Relaxed point defects in ZnMgGa2Al2Te2Se6 (Cmm2)

Each is one defect in a periodic cell, named by the atoms that it adds and removes. Nearby atoms may have rearranged, and its site needn't be the most stable one. Unless it was free, the lattice is the bulk crystal's, which may come from another functional.

One Se vacancy (Al8Ga8Mg4Se23Te8Zn4, charge +2), relaxed in r2SCAN+rVV10:
55
Lattice="7.8382 -7.9446 0 -7.8382 -7.9446 0 0 0 -11.6076" pbc="T T T"
Zn -0.024 -15.849 -11.597
Zn -0.005 -7.944 -11.543
Zn -3.893 -3.971 -11.543
Zn 3.889 -3.984 -11.542
Te -1.75 -11.968 -10.055
Te 1.737 -11.94 -10.072
Te -5.727 -8.054 -10.095
Te 5.656 -8.081 -10.129
Te -2.15 -7.954 -10.045
Te 2.118 -7.941 -10.026
Te -1.756 -3.988 -10.021
Te 1.733 -3.987 -10.044
Ga -5.227 -5.983 -8.771
Ga 5.2 -6.012 -8.79
Ga -1.989 -9.954 -8.398
Ga 2.028 -9.95 -8.392
Ga -1.84 -5.986 -8.373
Ga 1.844 -5.967 -8.368
Ga -1.933 -2.023 -8.336
Ga 1.976 -2.038 -8.341
Se 0.018 -9.811 -7.008
Se -3.897 -10.114 -6.916
Se 3.939 -10.108 -6.911
Se -3.818 -5.783 -6.905
Se 3.833 -5.774 -6.908
Se 0.025 -1.72 -6.914
Se 0.005 -6.123 -6.835
Mg -3.903 -7.972 -5.519
Mg 3.901 -7.963 -5.522
Mg 0.002 -3.899 -5.521
Mg 0.001 -11.531 -5.196
Se -6.011 -7.937 -4.07
Se 6.011 -7.931 -4.075
Se -2.094 -3.976 -4.062
Se -2.166 -11.914 -4.043
Se 2.158 -11.924 -4.026
Se -1.826 -7.963 -4.026
Se 1.814 -7.963 -4.047
Se 2.088 -3.977 -4.042
Al -5.86 -5.984 -2.653
Al -1.938 -5.956 -2.663
Al 1.946 -5.966 -2.663
Al 5.869 -5.975 -2.663
Al -1.952 -1.983 -2.689
Al 1.95 -1.984 -2.676
Al -1.991 -9.923 -2.622
Al 1.986 -9.923 -2.634
Se 0.003 -13.774 -1.26
Se -0.003 -2.075 -1.251
Se 0.004 -10.039 -1.23
Se -3.944 -9.837 -1.219
Se 3.942 -9.837 -1.238
Se -3.898 -6.055 -1.236
Se 3.914 -6.064 -1.243
Se 0.007 -5.856 -1.227

One Se vacancy (Al8Ga8Mg4Se23Te8Zn4, charge -2), relaxed in r2SCAN+rVV10:
55
Lattice="7.8382 -7.9446 0 -7.8382 -7.9446 0 0 0 -11.6076" pbc="T T T"
Zn -3.901 -11.912 -11.476
Zn 3.881 -11.927 -11.469
Zn -0.014 -8.007 -11.496
Zn 0.024 -15.849 -11.347
Te -2.211 -7.945 -10.117
Te 2.166 -7.937 -10.088
Te -1.768 -3.924 -10.069
Te 1.745 -3.908 -10.077
Te -1.782 -11.961 -10.038
Te 1.767 -11.974 -10.003
Te 5.719 -7.756 -9.867
Te -5.747 -7.712 -9.757
Ga -1.943 -9.949 -8.467
Ga 1.951 -9.946 -8.45
Ga -5.855 -9.876 -8.387
Ga 5.869 -9.863 -8.411
Ga -1.942 -5.964 -8.437
Ga 1.97 -5.937 -8.425
Ga -1.666 -13.756 -7.912
Ga 1.703 -13.705 -7.794
Se -3.88 -10.091 -6.952
Se 3.907 -10.078 -6.959
Se -0.002 -9.931 -6.963
Se 0.01 -6.148 -7.01
Se -3.726 -5.767 -6.898
Se 3.783 -5.772 -6.92
Se -0.001 -1.814 -6.922
Mg 0 -12.382 -5.996
Mg -3.858 -7.92 -5.613
Mg 3.863 -7.912 -5.612
Mg -0.022 -4.008 -5.61
Se -1.993 -11.989 -4.168
Se 1.968 -11.976 -4.154
Se -1.822 -7.966 -4.061
Se 1.813 -7.971 -4.075
Se -5.977 -7.946 -4.119
Se 5.968 -7.945 -4.09
Se -2.072 -3.969 -4.051
Se 2.036 -3.973 -4.055
Al -1.947 -13.903 -2.702
Al 1.95 -13.906 -2.718
Al -1.928 -10.003 -2.747
Al 1.937 -9.998 -2.74
Al -5.884 -9.916 -2.694
Al -1.961 -5.976 -2.682
Al 1.959 -5.981 -2.689
Al -1.947 -1.977 -2.671
Se 0.01 -13.862 -1.27
Se 0.001 -10.062 -1.291
Se -3.897 -9.883 -1.321
Se 3.896 -9.887 -1.303
Se -3.932 -6.04 -1.281
Se 3.926 -6.031 -1.28
Se 0.003 -5.915 -1.26
Se 0.015 -1.987 -1.236

One Se vacancy (Al8Ga8Mg4Se23Te8Zn4, charge +1, atomic moments summing to 0.5 μB), relaxed in r2SCAN+rVV10:
55
Lattice="7.8382 -7.9446 0 -7.8382 -7.9446 0 0 0 -11.6076" pbc="T T T"
Zn -0.015 -15.871 -11.559
Zn -3.866 -11.867 -11.49
Zn 0.009 -7.948 -11.527
Zn -3.856 -3.937 -11.53
Te 1.76 -11.942 -10.085
Te -5.698 -8.1 -10.102
Te 5.694 -8.114 -10.145
Te -1.674 -11.952 -10.046
Te -2.135 -7.941 -10.031
Te 2.118 -7.928 -9.967
Te -1.727 -3.993 -9.992
Te 1.773 -4.018 -9.994
Ga 4.625 -5.941 -9.181
Ga -5.177 -6.004 -8.836
Ga -1.954 -9.971 -8.424
Ga 2.046 -9.972 -8.377
Ga -1.887 -5.976 -8.35
Ga 1.982 -2.052 -8.323
Ga -1.89 -1.972 -8.346
Ga 1.787 -5.986 -8.237
Se 0.037 -9.815 -6.988
Se -3.865 -10.107 -6.926
Se 3.976 -10.109 -6.911
Se -3.873 -5.786 -6.897
Se 3.788 -5.775 -6.884
Se 0.052 -1.728 -6.879
Se -0.096 -6.135 -6.765
Mg 3.91 -7.937 -5.556
Mg -3.893 -7.977 -5.528
Mg -0.004 -3.901 -5.502
Mg -0.007 -11.592 -5.242
Se 1.835 -7.961 -4.05
Se -5.997 -7.938 -4.074
Se 6.009 -7.927 -4.065
Se 2.099 -3.984 -4.05
Se -2.155 -11.919 -4.037
Se 2.147 -11.941 -4.043
Se -1.824 -7.958 -4.019
Se -2.096 -3.974 -4.044
Al 1.991 -9.93 -2.656
Al 5.887 -9.92 -2.678
Al -5.845 -5.99 -2.653
Al -1.931 -5.957 -2.65
Al 1.975 -5.968 -2.663
Al 1.96 -1.992 -2.688
Al -1.985 -9.923 -2.622
Al 5.878 -5.976 -2.65
Se 0.024 -13.804 -1.257
Se 3.931 -9.821 -1.25
Se 0.015 -2.077 -1.269
Se 0.018 -10.031 -1.245
Se -3.941 -9.813 -1.235
Se -3.888 -6.037 -1.224
Se 3.931 -6.023 -1.223
Se 0.027 -5.868 -1.23

One Se vacancy (Al8Ga8Mg4Se23Te8Zn4, charge -1, atomic moments summing to 0.6 μB), relaxed in r2SCAN+rVV10:
55
Lattice="7.8382 -7.9446 0 -7.8382 -7.9446 0 0 0 -11.6076" pbc="T T T"
Zn 3.9 -11.925 -11.473
Zn 0.002 -7.988 -11.493
Zn 3.927 -3.98 -11.474
Zn -7.837 -7.943 -11.422
Te -2.201 -7.936 -10.098
Te 2.185 -7.934 -10.072
Te 1.741 -3.918 -10.063
Te -1.771 -11.928 -10.024
Te 1.751 -11.932 -10.027
Te -1.765 -3.921 -10.048
Te 5.741 -7.766 -9.857
Te -5.762 -7.756 -9.829
Ga -5.852 -9.892 -8.377
Ga -1.942 -9.915 -8.434
Ga 1.964 -9.929 -8.427
Ga 5.878 -9.881 -8.378
Ga -1.98 -5.95 -8.412
Ga 2 -5.932 -8.408
Ga -1.65 -13.766 -8.04
Ga 1.641 -13.752 -8.002
Se 0.01 -6.146 -7
Se -3.883 -10.078 -6.941
Se 3.913 -10.078 -6.94
Se 0.011 -9.896 -6.945
Se -3.864 -5.769 -6.926
Se 3.882 -5.764 -6.917
Se 0.014 -1.811 -6.91
Mg 0.004 -12.293 -5.921
Mg -3.891 -7.91 -5.588
Mg 3.883 -7.912 -5.587
Mg -0.002 -4.011 -5.585
Se -2.007 -11.984 -4.165
Se 1.987 -11.989 -4.149
Se -5.993 -7.958 -4.09
Se -1.83 -7.958 -4.069
Se 1.811 -7.962 -4.084
Se 5.985 -7.949 -4.088
Se -2.079 -3.988 -4.066
Se 2.064 -3.987 -4.05
Al 1.932 -9.991 -2.75
Al -1.949 -13.908 -2.702
Al -1.934 -9.987 -2.746
Al -5.885 -5.973 -2.699
Al -1.96 -5.978 -2.676
Al 1.965 -5.986 -2.678
Al -1.956 -1.994 -2.689
Al 1.953 -1.992 -2.683
Se 0.004 -13.86 -1.261
Se 0.001 -10.048 -1.294
Se -3.897 -9.889 -1.304
Se 3.891 -9.893 -1.312
Se -3.927 -6.043 -1.264
Se 3.937 -6.042 -1.268
Se 0.006 -5.907 -1.253
Se -0.003 -2.035 -1.24

One Se vacancy (Al8Ga8Mg4Se23Te8Zn4, charge -3, atomic moments summing to 0.5 μB), relaxed in r2SCAN+rVV10:
55
Lattice="7.8382 -7.9446 0 -7.8382 -7.9446 0 0 0 -11.6076" pbc="T T T"
Zn -3.887 -11.919 -11.475
Zn 3.898 -11.922 -11.474
Zn 0.003 -8.021 -11.496
Zn 0.032 -15.845 -11.355
Te -2.189 -7.952 -10.119
Te 2.176 -7.948 -10.078
Te -1.752 -3.939 -10.08
Te 1.759 -3.903 -10.071
Te -1.768 -11.995 -10.042
Te 1.775 -11.977 -10.018
Te 5.738 -7.744 -9.873
Te -5.738 -7.722 -9.771
Ga -1.964 -9.977 -8.454
Ga 1.945 -9.963 -8.43
Ga -5.855 -9.869 -8.36
Ga 5.841 -9.87 -8.405
Ga -1.937 -5.971 -8.446
Ga 1.976 -5.937 -8.428
Ga -1.644 -13.764 -7.899
Ga 1.699 -13.711 -7.809
Se -0.012 -9.967 -6.956
Se 0.015 -6.145 -7.013
Se -3.898 -10.094 -6.911
Se 3.88 -10.084 -6.922
Se -3.721 -5.778 -6.906
Se 3.793 -5.783 -6.923
Se -0.013 -1.82 -6.918
Mg -0.001 -12.415 -5.964
Mg -3.868 -7.92 -5.595
Mg 3.848 -7.918 -5.594
Mg -0.01 -4.007 -5.6
Se -1.996 -11.977 -4.159
Se 1.973 -11.959 -4.172
Se -1.825 -7.953 -4.051
Se -5.995 -7.928 -4.135
Se 1.803 -7.948 -4.071
Se 5.964 -7.94 -4.094
Se 2.046 -3.963 -4.059
Se -2.064 -3.969 -4.047
Al 1.917 -13.888 -2.752
Al 1.966 -9.98 -2.775
Al -1.955 -13.897 -2.705
Al -1.932 -9.991 -2.748
Al -5.86 -9.902 -2.729
Al 5.891 -9.916 -2.681
Al -1.965 -5.97 -2.669
Al 1.928 -5.962 -2.698
Se -0.005 -13.856 -1.269
Se 0.021 -10.057 -1.314
Se -3.895 -9.883 -1.308
Se 3.908 -9.872 -1.295
Se -3.962 -6.026 -1.299
Se 3.906 -6.026 -1.289
Se 0.029 -1.975 -1.261
Se -0.014 -5.912 -1.23

One Te vacancy (Al8Ga8Mg4Se24Te7Zn4, charge +2), relaxed in r2SCAN+rVV10:
55
Lattice="7.8382 -7.9446 0 -7.8382 -7.9446 0 0 0 -11.6076" pbc="T T T"
Zn -3.85 -11.91 -11.543
Zn -0.203 -7.945 -11.492
Zn -3.849 -3.98 -11.545
Te 1.792 -12.005 -10.11
Te -1.714 -11.895 -10.065
Te -2.462 -7.946 -10.059
Te 2.065 -7.946 -10.138
Te -1.714 -3.994 -10.062
Te 1.79 -3.884 -10.106
Te 5.784 -7.943 -10
Ga 1.982 -9.915 -8.451
Ga 1.981 -5.976 -8.451
Ga -1.908 -13.848 -8.396
Ga -1.909 -9.903 -8.436
Ga -1.911 -5.987 -8.436
Ga -1.908 -2.038 -8.398
Ga 2.063 -13.442 -8.042
Ga 2.068 -2.445 -8.045
Se 3.939 -10.088 -6.987
Se 0.043 -9.761 -6.982
Se 0.041 -6.124 -6.982
Se 3.937 -5.803 -6.986
Se 0.07 -14.055 -6.898
Se 0.073 -1.835 -6.902
Se -3.779 -10.089 -6.842
Se -3.782 -5.801 -6.843
Mg 3.892 -7.946 -5.558
Mg -0.027 -11.86 -5.493
Mg -0.028 -4.026 -5.491
Mg -3.926 -7.945 -5.446
Se -2.141 -11.895 -4.08
Se -6.054 -7.944 -4.068
Se 1.812 -7.944 -4.062
Se 5.991 -7.945 -4.079
Se -2.143 -3.992 -4.08
Se 2.077 -11.89 -4.047
Se -1.806 -7.945 -4.041
Se 2.077 -3.998 -4.047
Al 5.836 -9.95 -2.719
Al -1.971 -9.928 -2.66
Al 1.95 -9.907 -2.653
Al -1.97 -5.961 -2.662
Al 1.951 -5.981 -2.654
Al -5.87 -5.949 -2.699
Al 5.838 -5.938 -2.72
Al 1.969 -1.995 -2.698
Se -0.014 -13.755 -1.286
Se -0.015 -2.132 -1.287
Se -0.017 -10.013 -1.227
Se -3.939 -9.829 -1.245
Se 3.927 -9.839 -1.241
Se -3.938 -6.061 -1.247
Se 3.928 -6.049 -1.242
Se -0.017 -5.876 -1.227
Zn 7.492 -7.943 -0.305

One Te vacancy (Al8Ga8Mg4Se24Te7Zn4, charge -2), loosely relaxed in r2SCAN+rVV10:
55
Lattice="7.8382 -7.9446 0 -7.8382 -7.9446 0 0 0 -11.6076" pbc="T T T"
Zn -0.15 -7.906 -11.454
Zn 3.921 -4.012 -11.459
Zn -3.917 -4.052 -11.439
Zn -7.514 -8.263 -11.119
Te 5.705 -7.875 -10.086
Te 1.793 -3.871 -10.081
Te 1.822 -12.258 -9.952
Te -1.724 -11.877 -10.045
Te 2.04 -8.009 -10.029
Te -2.388 -7.852 -10.036
Te -1.748 -3.94 -10.005
Ga -6.163 -8.915 -9.033
Ga 2.021 -5.852 -8.472
Ga -1.876 -13.873 -8.355
Ga 1.857 -10.096 -8.447
Ga -2.139 -9.906 -8.402
Ga 5.79 -9.854 -8.393
Ga -1.926 -5.922 -8.308
Ga -5.662 -6.497 -8.24
Se -4.23 -9.917 -7.243
Se -0.019 -1.681 -7.131
Se 3.825 -10.06 -6.957
Se -0.099 -9.757 -6.992
Se 0.105 -6.058 -6.951
Se 3.956 -5.769 -6.958
Se -0.018 -13.995 -6.846
Se -3.751 -5.722 -6.742
Mg 0.077 -3.813 -5.711
Mg -3.875 -8.01 -5.612
Mg 3.926 -7.914 -5.574
Mg -0.045 -11.863 -5.542
Se -5.97 -7.969 -4.079
Se -1.824 -8.03 -4.053
Se -2.016 -3.967 -4.13
Se 2.093 -3.974 -4.076
Se -2.058 -11.973 -3.957
Se 2.031 -11.919 -3.998
Se 1.854 -7.963 -4.034
Se 5.996 -7.984 -4.034
Al -1.94 -5.979 -2.752
Al -5.892 -6.006 -2.651
Al 1.972 -5.955 -2.671
Al -1.934 -2.029 -2.665
Al 1.971 -2 -2.674
Al -1.957 -9.967 -2.613
Al 1.969 -9.936 -2.613
Al 5.949 -6.041 -2.582
Se -3.883 -6.057 -1.305
Se -0.02 -5.889 -1.284
Se 0.027 -2.122 -1.26
Se 0.002 -10.005 -1.187
Se -3.926 -9.861 -1.222
Se 3.949 -9.918 -1.218
Se 3.925 -6.065 -1.245
Se 0.074 -14.053 -1.148

One Te vacancy (Al8Ga8Mg4Se24Te7Zn4, charge -1, atomic moments summing to 0.6 μB), relaxed in r2SCAN+rVV10:
55
Lattice="7.8382 -7.9446 0 -7.8382 -7.9446 0 0 0 -11.6076" pbc="T T T"
Zn -0.107 -7.931 -11.473
Zn -3.918 -4.046 -11.472
Zn 3.911 -3.979 -11.476
Zn -7.552 -8.217 -11.162
Te -2.357 -7.877 -10.072
Te 5.746 -7.909 -10.058
Te 1.761 -3.81 -10.085
Te 1.792 -12.187 -9.993
Te -1.747 -11.886 -10.05
Te 2.076 -7.959 -10.021
Te -1.767 -3.957 -10.013
Ga -6.108 -9.077 -8.91
Ga -1.9 -13.865 -8.36
Ga 1.868 -10.046 -8.425
Ga -2.121 -9.898 -8.422
Ga 5.791 -9.905 -8.37
Ga 1.997 -5.814 -8.441
Ga -5.779 -6.404 -8.349
Ga -1.957 -5.948 -8.345
Se -4.219 -9.923 -7.229
Se -0.033 -1.718 -7.086
Se -0.104 -9.766 -6.986
Se 0.062 -6.059 -6.956
Se 0.002 -14.031 -6.882
Se 3.828 -10.073 -6.937
Se -3.863 -5.784 -6.851
Se 3.954 -5.754 -6.949
Mg 0.07 -3.846 -5.661
Mg -3.892 -8.006 -5.588
Mg 3.928 -7.913 -5.559
Mg -0.007 -11.882 -5.543
Se -5.982 -7.967 -4.073
Se -1.819 -8.01 -4.065
Se -2.025 -3.966 -4.106
Se 2.112 -3.976 -4.072
Se -2.034 -11.978 -3.964
Se 2.063 -11.928 -4.005
Se 1.855 -7.96 -4.036
Se 6.001 -7.975 -4.016
Al -5.85 -9.944 -2.678
Al -1.932 -5.978 -2.733
Al 1.98 -5.958 -2.668
Al -1.934 -9.959 -2.63
Al 1.984 -9.938 -2.625
Al -5.882 -6.003 -2.649
Al 5.95 -6.032 -2.569
Al -1.931 -2.022 -2.649
Se -3.882 -6.068 -1.293
Se -0.006 -5.895 -1.271
Se 0.02 -10.02 -1.197
Se 3.951 -9.899 -1.21
Se -3.905 -9.847 -1.236
Se 3.927 -6.052 -1.226
Se 0.052 -2.119 -1.242
Se 0.086 -14.029 -1.13

One Mg vacancy (Al8Ga8Mg3Se24Te8Zn4, charge -2), relaxed in r2SCAN+rVV10:
55
Lattice="7.8382 -7.9446 0 -7.8382 -7.9446 0 0 0 -11.6076" pbc="T T T"
Zn 3.916 -11.917 -11.501
Zn -0.001 -7.944 -11.499
Zn 3.918 -3.971 -11.493
Zn -0.001 -0.001 -11.499
Te 1.755 -11.919 -10.066
Te -2.165 -7.962 -10.052
Te 5.671 -7.933 -10.054
Te -1.778 -11.92 -10.04
Te 2.148 -7.959 -10.038
Te -5.689 -7.937 -10.038
Te -1.77 -3.975 -10.034
Te 1.747 -3.975 -10.044
Ga 1.865 -13.894 -8.353
Ga -5.85 -9.925 -8.386
Ga 1.867 -9.945 -8.351
Ga 5.871 -9.915 -8.392
Ga -1.964 -5.979 -8.39
Ga 1.993 -5.97 -8.386
Ga -1.843 -13.907 -8.344
Ga -1.849 -9.934 -8.343
Se 3.915 -10.088 -6.956
Se -3.924 -5.81 -6.96
Se 0.017 -13.908 -6.87
Se -3.892 -10.086 -6.946
Se 0.015 -9.931 -6.874
Se 0.014 -6.126 -6.942
Se 3.951 -5.811 -6.946
Se 0.01 -1.826 -6.942
Mg -3.923 -7.944 -5.551
Mg -0.005 -3.976 -5.551
Mg 3.915 -7.952 -5.55
Se -1.976 -11.92 -4.105
Se 1.938 -11.92 -4.119
Se 1.835 -7.96 -4.056
Se -6.002 -7.936 -4.055
Se -2.101 -3.976 -4.069
Se 2.082 -3.976 -4.054
Se -1.851 -7.961 -4.042
Se 5.989 -7.935 -4.043
Al -1.953 -13.814 -2.71
Al 1.946 -13.812 -2.721
Al -1.95 -10.026 -2.709
Al 1.945 -10.028 -2.72
Al -5.869 -9.919 -2.678
Al 5.865 -9.923 -2.681
Al -1.975 -5.973 -2.68
Al 1.972 -5.977 -2.679
Se 0.002 -13.846 -1.252
Se -3.913 -9.859 -1.258
Se 3.911 -9.86 -1.265
Se -3.928 -6.033 -1.263
Se 3.925 -6.031 -1.255
Se 0 -5.877 -1.267
Se -0.001 -2.07 -1.265
Se 0.004 -9.992 -1.249

One Mg vacancy (Al8Ga8Mg3Se24Te8Zn4, charge -1, atomic moments summing to 0.6 μB), relaxed in r2SCAN+rVV10:
55
Lattice="7.8382 -7.9446 0 -7.8382 -7.9446 0 0 0 -11.6076" pbc="T T T"
Zn -0.002 -7.945 -11.52
Zn -3.906 -3.974 -11.548
Zn 3.889 -3.975 -11.543
Zn -0.002 -0.002 -11.521
Te -1.799 -11.919 -10.096
Te 1.764 -11.92 -10.127
Te -2.151 -7.973 -10.023
Te 2.126 -7.974 -10.004
Te -5.714 -7.923 -10.003
Te 5.689 -7.922 -10.022
Te -1.776 -3.974 -10.034
Te 1.747 -3.976 -10.041
Ga -1.906 -13.86 -8.372
Ga 1.932 -13.843 -8.379
Ga -1.906 -9.978 -8.372
Ga 1.933 -9.998 -8.378
Ga -5.85 -9.934 -8.373
Ga 5.879 -9.923 -8.378
Ga -1.96 -5.971 -8.379
Ga 1.988 -5.964 -8.373
Se 0.018 -13.594 -6.905
Se 0.018 -10.246 -6.906
Se -3.893 -10.097 -6.928
Se 3.924 -10.096 -6.936
Se 0.013 -6.159 -6.926
Se -3.915 -5.799 -6.936
Se 3.945 -5.799 -6.928
Se 0.014 -1.791 -6.926
Mg -3.92 -7.946 -5.528
Mg 3.918 -7.949 -5.527
Mg -0.003 -3.975 -5.534
Se -1.99 -11.92 -4.092
Se 1.955 -11.92 -4.099
Se 1.824 -7.963 -4.06
Se -6.014 -7.932 -4.06
Se -2.102 -3.975 -4.068
Se 2.084 -3.975 -4.051
Se -1.834 -7.967 -4.048
Se 6.004 -7.928 -4.048
Al -1.958 -13.819 -2.703
Al 1.948 -13.822 -2.713
Al -1.957 -10.02 -2.702
Al 1.947 -10.018 -2.713
Al -5.872 -9.915 -2.68
Al 5.87 -9.919 -2.684
Al -1.969 -5.976 -2.684
Al 1.967 -5.98 -2.68
Se -3.923 -9.84 -1.252
Se 3.919 -9.842 -1.263
Se -3.919 -6.052 -1.262
Se 3.915 -6.056 -1.252
Se 0 -5.875 -1.261
Se 0 -2.074 -1.259
Se 0.001 -13.84 -1.246
Se 0.001 -9.997 -1.244

One Zn vacancy (Al8Ga8Mg4Se24Te8Zn3, charge -2), loosely relaxed in r2SCAN+rVV10:
55
Lattice="7.8382 -7.9446 0 -7.8382 -7.9446 0 0 0 -11.6076" pbc="T T T"
Zn -3.917 -3.972 -11.494
Zn 3.92 -3.972 -11.495
Zn -0.011 -7.944 -11.424
Te -5.919 -7.943 -10.075
Te -2.269 -7.944 -10.092
Te 2.216 -7.942 -10.065
Te 5.835 -7.943 -10.054
Te 1.752 -3.948 -10.05
Te -1.776 -11.94 -10.019
Te 1.754 -11.938 -10.049
Te -1.775 -3.948 -10.018
Ga -1.982 -9.921 -8.415
Ga 1.989 -9.94 -8.415
Ga -5.877 -9.849 -8.407
Ga 5.879 -9.848 -8.382
Ga -5.877 -6.038 -8.406
Ga -1.982 -5.967 -8.415
Ga 5.878 -6.039 -8.382
Ga 1.989 -5.944 -8.415
Se 0.005 -9.742 -6.984
Se 0.005 -6.143 -6.983
Se 0.009 -14.013 -6.896
Se -3.913 -10.084 -6.934
Se 3.913 -10.091 -6.917
Se -3.913 -5.803 -6.933
Se 3.913 -5.795 -6.916
Se 0.009 -1.873 -6.897
Mg 0.004 -11.865 -5.55
Mg -3.916 -7.944 -5.54
Mg 3.912 -7.944 -5.534
Mg 0.004 -4.019 -5.549
Se -2.086 -11.902 -4.073
Se 2.088 -11.895 -4.059
Se -5.991 -7.943 -4.07
Se 5.986 -7.943 -4.057
Se -2.086 -3.983 -4.073
Se 2.089 -3.989 -4.058
Se -1.832 -7.943 -4.039
Se 1.826 -7.943 -4.041
Al -1.865 -13.892 -2.65
Al 1.881 -13.893 -2.656
Al -1.96 -9.94 -2.662
Al 1.976 -9.934 -2.653
Al 1.975 -5.951 -2.653
Al -1.959 -5.945 -2.663
Al 1.881 -1.992 -2.654
Al -1.866 -1.992 -2.65
Se -3.931 -9.863 -1.271
Se 3.953 -9.86 -1.263
Se -3.931 -6.024 -1.273
Se 3.953 -6.027 -1.264
Se 0.013 -13.881 -1.234
Se 0.005 -9.997 -1.239
Se 0.005 -5.89 -1.238
Se 0.012 -2.004 -1.233

One Zn vacancy (Al8Ga8Mg4Se24Te8Zn3, charge -1, atomic moments summing to 0.6 μB), loosely relaxed in r2SCAN+rVV10:
55
Lattice="7.8382 -7.9446 0 -7.8382 -7.9446 0 0 0 -11.6076" pbc="T T T"
Zn -0.002 -7.944 -11.476
Zn -3.919 -3.971 -11.529
Zn 3.919 -3.973 -11.53
Te 1.758 -11.93 -10.064
Te -6.182 -7.944 -10.08
Te -2.285 -7.944 -10.095
Te 2.257 -7.943 -10.064
Te 1.758 -3.957 -10.064
Te -1.783 -11.937 -10.031
Te 6.055 -7.943 -10.038
Te -1.783 -3.949 -10.031
Ga -5.903 -9.903 -8.39
Ga -1.967 -9.919 -8.421
Ga 1.99 -9.943 -8.417
Ga -5.903 -5.984 -8.39
Ga -1.967 -5.968 -8.421
Ga 1.99 -5.943 -8.416
Ga -1.935 -13.921 -8.346
Ga -1.934 -1.965 -8.347
Se -3.924 -10.06 -6.965
Se 0.012 -9.739 -6.984
Se 0.012 -6.147 -6.984
Se -3.924 -5.826 -6.964
Se 0.013 -13.997 -6.867
Se 3.927 -10.079 -6.929
Se 3.927 -5.807 -6.928
Se 0.013 -1.889 -6.867
Mg 0.006 -11.84 -5.516
Mg -3.921 -7.943 -5.521
Mg 3.918 -7.943 -5.513
Mg 0.006 -4.046 -5.515
Se -2.099 -11.895 -4.071
Se 2.103 -11.894 -4.056
Se -6.003 -7.943 -4.069
Se 6.001 -7.943 -4.061
Se -2.099 -3.99 -4.07
Se 2.103 -3.992 -4.055
Se -1.829 -7.943 -4.037
Se 1.82 -7.943 -4.044
Al -1.876 -13.892 -2.658
Al 1.886 -13.894 -2.657
Al -1.966 -9.935 -2.659
Al 1.978 -9.931 -2.655
Al -1.966 -5.95 -2.659
Al 1.978 -5.955 -2.655
Al -1.876 -1.993 -2.658
Al 1.886 -1.992 -2.657
Se -3.937 -9.848 -1.261
Se 3.952 -9.847 -1.261
Se -3.937 -6.039 -1.262
Se 3.953 -6.04 -1.262
Se 0.006 -13.856 -1.246
Se 0.005 -10.005 -1.235
Se 0.006 -5.882 -1.235
Se 0.006 -2.03 -1.245

One Ga vacancy (Al8Ga7Mg4Se24Te8Zn4, charge -3), relaxed in r2SCAN+rVV10:
55
Lattice="7.8382 -7.9446 0 -7.8382 -7.9446 0 0 0 -11.6076" pbc="T T T"
Zn -3.908 -11.905 -11.436
Zn 3.84 -11.869 -11.405
Zn -7.701 -7.993 -11.377
Zn -0.008 -7.954 -11.433
Te 2.177 -7.952 -10.056
Te -2.204 -7.929 -10.066
Te 1.734 -3.969 -10.074
Te 1.776 -12.043 -9.98
Te -1.738 -11.946 -10.034
Te 5.696 -7.93 -10.046
Te -1.766 -3.983 -10.035
Te -5.707 -7.765 -9.862
Ga 1.964 -10.045 -8.485
Ga -5.859 -9.838 -8.481
Ga -1.953 -9.926 -8.419
Ga 1.966 -5.957 -8.421
Ga -1.95 -1.981 -8.396
Ga -1.872 -13.92 -8.287
Ga -2.034 -5.958 -8.313
Se -3.91 -10.096 -6.965
Se 3.926 -10.057 -6.951
Se 0.019 -9.772 -6.976
Se 0.038 -6.142 -6.98
Se 3.885 -5.782 -6.966
Se -0.069 -14.105 -6.857
Se -3.845 -5.755 -6.897
Se 0.014 -1.876 -6.95
Mg -3.892 -7.877 -5.664
Mg -0.051 -11.973 -5.647
Mg 3.938 -7.916 -5.596
Mg -0.034 -4.014 -5.6
Se 2.029 -11.909 -4.067
Se -1.857 -7.961 -4.05
Se 5.994 -7.951 -4.05
Se -5.967 -7.947 -4.078
Se 1.856 -7.948 -4.061
Se -2.094 -3.962 -4.065
Se 2.044 -3.97 -4.051
Se -2.088 -11.897 -4.045
Al -1.93 -13.898 -2.681
Al -5.871 -9.912 -2.669
Al -1.958 -9.926 -2.654
Al 1.959 -9.944 -2.665
Al -5.876 -5.958 -2.684
Al -1.979 -5.961 -2.695
Al 1.964 -5.96 -2.674
Al -1.951 -1.986 -2.667
Se 0.015 -13.877 -1.253
Se 3.929 -9.848 -1.265
Se -3.916 -5.992 -1.265
Se 3.933 -6.01 -1.267
Se -0.005 -5.907 -1.275
Se 0.011 -2.056 -1.261
Se 0.004 -10.002 -1.244
Se -3.919 -9.851 -1.237
